Relaxed structures: CdS0.375Te0.625/Hg0.0625Cd0.9375Se0.4375Te0.5625 on Cd0.9375Mg0.0625Te(001)

Each layer is strained to the substrate's lattice, and an alloy is one quasirandom cell.

Bulk Hg0.0625Cd0.9375Se0.4375Te0.5625, strained in its (001) plane (15 Cd, 1 Hg, 7 Se and 9 Te atoms), relaxed in r2SCAN+rVV10:
32
Lattice="9.2249 0 0 0 9.2249 0 0 0 12.1515" pbc="T T T"
Cd 4.613 4.716 0.647
Cd 0.003 4.614 0.753
Cd 4.516 9.124 0.793
Cd 0.107 9.215 0.903
Te 6.885 4.646 2.336
Te 2.343 4.661 2.335
Te 6.889 9.189 2.326
Se 2.346 9.182 2.352
Hg 2.373 2.242 3.812
Cd 6.803 2.29 3.887
Cd 2.319 7.021 3.924
Cd 6.915 6.936 3.996
Se 0.021 6.977 5.336
Te -0.001 2.26 5.365
Se 4.594 2.253 5.369
Se 4.598 6.966 5.352
Cd 4.606 4.614 6.648
Cd 0.009 4.728 6.759
Cd 4.615 9.213 6.824
Cd 0.001 9.118 6.934
Te 2.344 4.643 8.307
Te 6.885 4.641 8.313
Se 2.342 9.184 8.267
Se 6.887 9.184 8.275
Cd 2.313 2.195 9.723
Cd 6.913 2.184 9.755
Cd 2.412 7.022 9.834
Cd 6.816 7.032 9.86
Te 0.016 6.97 11.348
Te 0.017 2.249 11.36
Te 4.598 2.256 11.37
Se 4.6 6.973 11.359

A superlattice of the two layers (46 Cd, 2 Hg, 11 S, 11 Se and 26 Te atoms), relaxed in r2SCAN:
96
Lattice="9.2249 0 0 0 9.2249 0 0 0 35.9116" pbc="T T T"
Cd 4.416 0.031 0.733
Cd 4.399 4.574 0.709
Cd 0.228 4.697 0.838
Cd 0.209 9.135 0.868
Te 6.885 4.603 2.121
Te 6.883 0.007 2.156
S 2.358 0.008 2.287
S 2.358 4.602 2.283
Cd 2.45 6.917 3.537
Cd 2.326 2.306 3.594
Cd 6.75 6.906 3.713
Cd 6.909 2.316 3.754
S 0.043 2.307 4.929
S 4.573 2.307 4.947
Te 0.034 6.916 5.045
S 4.555 6.916 5.032
Cd 4.603 0.028 6.248
Cd 4.602 4.583 6.25
Cd 0.003 0.203 6.42
Cd 0.004 4.407 6.422
Te 2.36 0.064 7.964
Te 6.862 0.061 7.988
Te 2.359 4.547 7.963
Te 6.862 4.549 7.987
Cd 2.309 6.916 9.482
Cd 6.911 6.917 9.569
Cd 2.477 2.307 9.672
Cd 6.728 2.305 9.744
Te 0.036 2.308 11.147
S 4.561 2.308 11.178
Te 0.045 6.912 11.178
Te 4.565 6.913 11.184
Cd 4.45 0.166 12.627
Cd 4.465 4.442 12.643
Cd 0.193 0.015 12.796
Cd 0.179 4.591 12.811
Te 6.877 0.064 14.12
S 2.379 0.058 14.166
S 2.378 4.549 14.167
Te 6.876 4.543 14.169
Cd 2.473 6.914 15.351
Cd 2.336 2.306 15.54
Cd 6.725 6.937 15.634
Cd 6.909 2.277 15.846
S 0.097 2.284 16.922
Te 0.076 6.925 16.88
S 4.51 6.931 16.931
S 4.526 2.291 16.96
Cd 4.561 4.615 18.172
Cd 4.478 9.223 18.228
Cd 0.054 4.457 18.311
Cd 0.154 0.141 18.361
Te 6.888 0.013 19.752
Te 6.88 4.605 19.824
Se 2.357 0.009 19.871
Te 2.352 4.625 19.928
Hg 2.383 2.23 21.43
Cd 6.786 2.273 21.427
Cd 2.317 7.05 21.429
Cd 6.917 6.96 21.43
Te 9.204 2.257 22.939
Se 0.005 6.988 22.853
Se 4.616 6.977 22.863
Se 4.613 2.251 22.969
Cd 4.611 4.643 24.225
Cd 0.009 4.749 24.318
Cd 4.617 9.19 24.407
Cd 0.003 9.106 24.505
Te 2.341 4.652 25.902
Te 6.892 4.65 25.904
Se 2.341 9.179 25.878
Se 6.891 9.18 25.872
Cd 2.316 2.199 27.354
Cd 6.917 2.186 27.357
Cd 2.41 7.021 27.475
Cd 6.816 7.034 27.473
Te 0.004 2.242 29.006
Te 4.616 2.25 29.013
Te -0.001 6.98 28.994
Se 4.615 6.984 29.007
Cd 4.657 4.718 30.45
Cd 9.183 4.617 30.551
Cd 4.565 9.126 30.632
Cd 0.072 9.212 30.736
Te 2.339 4.684 32.078
Te 6.886 4.659 32.22
Se 2.348 9.17 32.151
Te 6.895 9.18 32.268
Hg 2.343 2.274 33.539
Cd 2.317 7 33.73
Cd 6.803 2.316 33.822
Cd 6.909 6.912 33.972
Te 0.071 2.293 35.23
Se 4.505 2.293 35.199
Se 0.094 6.927 35.258
Se 4.519 6.924 35.27
